Relaxed structures from a DFT study of an adlayer of CH2CHCH2 on Ir(211)

They can include metastable forms and reference structures, such as a clean host or a free molecule. Learned potentials proposed many of the starting structures, and made any amorphous part.

A slab (C24H40Ir72), relaxed in rev-vdW-DF2 with the first 36 atoms held:
136
Lattice="10.5678 0 0 -2.1136 10.3543 0 0 0 27.5" pbc="T T F"
Ir 9.511 0.863 6
Ir 7.397 2.589 6
Ir 5.284 4.314 6
Ir 3.17 6.04 6
Ir 1.057 7.766 6
Ir -1.057 9.492 6
Ir 3.523 0 6.788
Ir 1.409 1.726 6.788
Ir -0.705 3.451 6.788
Ir 7.75 5.177 6.788
Ir 5.636 6.903 6.788
Ir 3.523 8.629 6.788
Ir 5.988 0.863 7.575
Ir 3.875 2.589 7.575
Ir 1.761 4.314 7.575
Ir -0.352 6.04 7.575
Ir 8.102 7.766 7.575
Ir 5.988 9.492 7.575
Ir 0 0 8.363
Ir 8.454 1.726 8.363
Ir 6.341 3.451 8.363
Ir 4.227 5.177 8.363
Ir 2.114 6.903 8.363
Ir 0 8.629 8.363
Ir 2.466 0.863 9.151
Ir 0.352 2.589 9.151
Ir 8.806 4.314 9.151
Ir 6.693 6.04 9.151
Ir 4.579 7.766 9.151
Ir 2.466 9.492 9.151
Ir 7.045 0 9.938
Ir 4.932 1.726 9.938
Ir 2.818 3.451 9.938
Ir 0.705 5.177 9.938
Ir -1.409 6.903 9.938
Ir 7.045 8.629 9.938
Ir 9.505 0.858 10.714
Ir 7.387 2.565 10.716
Ir 5.27 4.298 10.702
Ir 3.164 6.032 10.69
Ir 1.045 7.762 10.698
Ir -1.069 9.475 10.708
Ir 1.4 1.699 11.482
Ir 9.857 3.435 11.472
Ir 7.734 5.154 11.457
Ir 5.617 6.88 11.479
Ir 3.514 8.607 11.473
Ir 1.391 10.35 11.474
Ir 6.006 0.872 12.299
Ir 3.868 2.585 12.297
Ir 1.753 4.325 12.291
Ir -0.378 6.07 12.3
Ir 8.119 7.763 12.333
Ir 5.997 9.484 12.279
Ir 2.108 6.908 13.025
Ir 6.316 3.457 13.089
Ir 4.201 5.147 13.092
Ir -0.001 8.63 13.099
Ir -2.09 10.322 13.057
Ir 8.481 1.734 13.21
Ir 6.64 6.019 13.733
Ir 2.457 9.486 13.75
Ir 0.404 2.563 13.781
Ir 8.795 4.326 13.768
Ir 2.527 0.831 13.917
Ir 4.552 7.703 13.872
Ir 0.684 5.24 14.534
Ir 4.843 10.279 14.532
Ir 4.955 1.731 14.596
Ir 2.762 3.453 14.629
Ir 6.951 8.658 14.578
Ir 8.896 6.813 14.817
C 8.83 2.068 15.353
H 3.164 6.455 15.439
H -0.123 0.685 15.58
C -0.321 1.759 15.568
C 8.497 3.469 15.641
H 1.453 7.559 15.717
H 8.1 1.338 15.761
C 3.92 7.137 15.843
H 6.829 5.489 15.948
C 2.347 0.433 16.006
H 7.47 3.629 15.961
C 1.137 6.586 16.105
H -0.414 8.67 16.162
H -0.726 10.286 16.169
H 5.714 3.538 16.309
H 9.218 3.926 16.33
H 3.426 8.026 16.264
H 5.074 9.975 16.344
H 2.194 1.452 16.372
H 0.14 2.266 16.425
C 6.074 9.299 16.412
H 4.464 0.007 16.515
C 5.363 2.522 16.548
C 7.507 6.175 16.492
C -0.972 7.816 16.512
H 4.998 5.399 16.614
C -0.212 6.606 16.59
C 2.263 3.787 16.728
H 1.286 4.297 16.702
H 6.966 7.097 16.693
H 1.858 6.146 16.796
H 5.581 8.406 16.815
C 1.314 10.169 16.82
H 3.041 4.541 16.947
C 4.568 6.36 16.906
H 4.365 2.62 16.976
H 9.669 0.391 17.257
H 7.334 1.907 17.343
H -0.522 5.826 17.286
H 8.846 8.033 17.273
C 6.257 1.862 17.526
C 6.868 9.936 17.497
H 8.078 4.482 17.799
C 7.899 5.559 17.779
C 2.174 2.847 17.872
C 1.127 9.49 17.962
H 3.058 2.269 18.159
C 4.491 6.654 18.217
H 0.132 9.28 18.363
H 0.169 3.278 18.47
H 1.977 9.129 18.546
H 4.02 7.581 18.56
C 5.869 1.288 18.677
C 1.089 2.715 18.656
C 6.781 9.552 18.781
H 4.82 1.21 18.965
H 4.874 5.973 18.979
C 7.965 6.201 18.958
H 7.777 7.271 19.05
H 6.093 8.765 19.1
H 6.607 0.873 19.366
H 1.094 2.051 19.523
H 7.397 10.023 19.55
H 8.207 5.657 19.873

A slab (C24H40Ir72), relaxed in rev-vdW-DF2 with the first 36 atoms held:
136
Lattice="10.5678 0 0 -2.1136 10.3543 0 0 0 27.5" pbc="T T F"
Ir 9.511 0.863 6
Ir 7.397 2.589 6
Ir 5.284 4.314 6
Ir 3.17 6.04 6
Ir 1.057 7.766 6
Ir -1.057 9.492 6
Ir 3.523 0 6.788
Ir 1.409 1.726 6.788
Ir -0.705 3.451 6.788
Ir 7.75 5.177 6.788
Ir 5.636 6.903 6.788
Ir 3.523 8.629 6.788
Ir 5.988 0.863 7.575
Ir 3.875 2.589 7.575
Ir 1.761 4.314 7.575
Ir -0.352 6.04 7.575
Ir 8.102 7.766 7.575
Ir 5.988 9.492 7.575
Ir 0 0 8.363
Ir 8.454 1.726 8.363
Ir 6.341 3.451 8.363
Ir 4.227 5.177 8.363
Ir 2.114 6.903 8.363
Ir 0 8.629 8.363
Ir 2.466 0.863 9.151
Ir 0.352 2.589 9.151
Ir 8.806 4.314 9.151
Ir 6.693 6.04 9.151
Ir 4.579 7.766 9.151
Ir 2.466 9.492 9.151
Ir 7.045 0 9.938
Ir 4.932 1.726 9.938
Ir 2.818 3.451 9.938
Ir 0.705 5.177 9.938
Ir -1.409 6.903 9.938
Ir 7.045 8.629 9.938
Ir 9.504 0.858 10.715
Ir 7.387 2.566 10.716
Ir 5.271 4.298 10.702
Ir 3.164 6.033 10.69
Ir 1.044 7.762 10.697
Ir -1.069 9.475 10.708
Ir 1.401 1.7 11.482
Ir 9.857 3.436 11.472
Ir 7.734 5.155 11.457
Ir 5.617 6.88 11.479
Ir 3.514 8.608 11.473
Ir 1.391 10.351 11.474
Ir 6.006 0.873 12.298
Ir 3.868 2.586 12.296
Ir 1.753 4.326 12.29
Ir -0.378 6.07 12.3
Ir 8.118 7.764 12.333
Ir 5.997 9.485 12.279
Ir 2.109 6.909 13.024
Ir 6.317 3.458 13.09
Ir 4.201 5.148 13.092
Ir -0.002 8.632 13.098
Ir -2.09 10.323 13.057
Ir 8.481 1.736 13.212
Ir 6.64 6.019 13.734
Ir 2.456 9.488 13.75
Ir 0.404 2.563 13.781
Ir 8.795 4.328 13.769
Ir 2.527 0.832 13.92
Ir 4.551 7.704 13.872
Ir 0.682 5.244 14.534
Ir 4.842 10.28 14.532
Ir 4.955 1.734 14.596
Ir 2.763 3.457 14.627
Ir 6.949 8.659 14.578
Ir 8.895 6.816 14.819
C 8.831 2.071 15.357
H 3.163 6.456 15.44
H -0.126 0.682 15.575
C -0.32 1.757 15.567
C 8.502 3.472 15.646
H 1.448 7.577 15.697
H 8.1 1.343 15.764
C 3.919 7.138 15.843
C 2.36 0.453 16.017
H 7.478 3.635 15.971
H 6.838 5.488 15.956
C 1.129 6.609 16.095
H -0.428 8.702 16.138
H -0.721 10.327 16.197
H 5.719 3.546 16.298
H 9.228 3.929 16.331
H 3.424 8.027 16.263
H 5.071 9.978 16.342
H 2.233 1.479 16.374
H 0.145 2.259 16.425
C 6.072 9.302 16.412
H 4.473 0.007 16.521
C 5.36 2.534 16.544
C 7.513 6.182 16.495
C -0.978 7.848 16.501
H 5.002 5.403 16.615
C -0.217 6.642 16.59
C 2.251 3.811 16.719
H 1.269 4.314 16.684
H 6.964 7.099 16.693
H 1.85 6.174 16.789
H 5.578 8.411 16.816
C 1.322 10.176 16.826
H 3.021 4.572 16.936
C 4.569 6.364 16.907
H 4.362 2.641 16.97
H 9.677 0.386 17.256
H 7.326 1.91 17.345
H -0.523 5.869 17.295
H 8.837 8.069 17.26
C 6.25 1.875 17.527
C 6.863 9.943 17.498
H 8.115 4.504 17.81
C 7.912 5.576 17.785
C 2.164 2.881 17.871
C 1.129 9.493 17.966
H 3.054 2.318 18.168
C 4.491 6.659 18.218
H 0.132 9.29 18.364
H 0.151 3.294 18.453
H 1.976 9.124 18.549
H 4.017 7.585 18.559
C 5.856 1.312 18.682
C 1.076 2.743 18.651
C 6.756 9.576 18.785
H 4.805 1.244 18.968
H 4.877 5.981 18.98
C 7.959 6.227 18.96
H 7.746 7.294 19.043
H 6.056 8.802 19.107
H 6.589 0.897 19.376
H 1.084 2.087 19.523
H 7.37 10.05 19.555
H 8.208 5.696 19.881
